Relaxed surfaces of TlScS2 (R-3m)

Miller indices refer to the conventional cell with roughly a = 3.8 Å, c = 22.3 Å. A slab's termination, or an adsorbate's site, needn't be the most stable one. Unless it was free, the lattice is the bulk crystal's, which may come from another functional.

A (0001) slab (8 S, 4 Sc and 4 Tl atoms), relaxed in r2SCAN+rVV10:
16
Lattice="3.7708 0 0 0 6.5312 0 0 0 29.7591" pbc="T T F"
Tl 0 0.066 7.821
S 1.885 5.455 9.724
S 0 2.166 9.759
Sc 1.885 1.102 11.158
Sc 0 4.329 11.154
S 1.885 3.28 12.567
S 0 6.509 12.574
Tl 1.885 5.445 14.802
Tl 0 2.174 14.957
S 1.885 1.111 17.185
S 0 4.339 17.192
Sc 1.885 3.291 18.605
Sc 0 6.517 18.601
S 0 2.165 20.035
S 1.885 5.453 20
Tl 1.885 1.022 21.938

A (0001) slab (4 S, 2 Sc and 2 Tl atoms), relaxed in r2SCAN+rVV10 with the first 3 atoms held:
8
Lattice="3.7708 0 0 -1.8854 3.2656 0 0 0 27.4579" pbc="T T F"
Tl 0 0 12.578
S 0 2.177 14.88
Sc 1.885 1.089 16.293
S 0 0 7.8
Sc 0 2.177 9.025
S 1.885 1.089 10.597
S 0 0 17.79
Tl 0 2.177 19.903
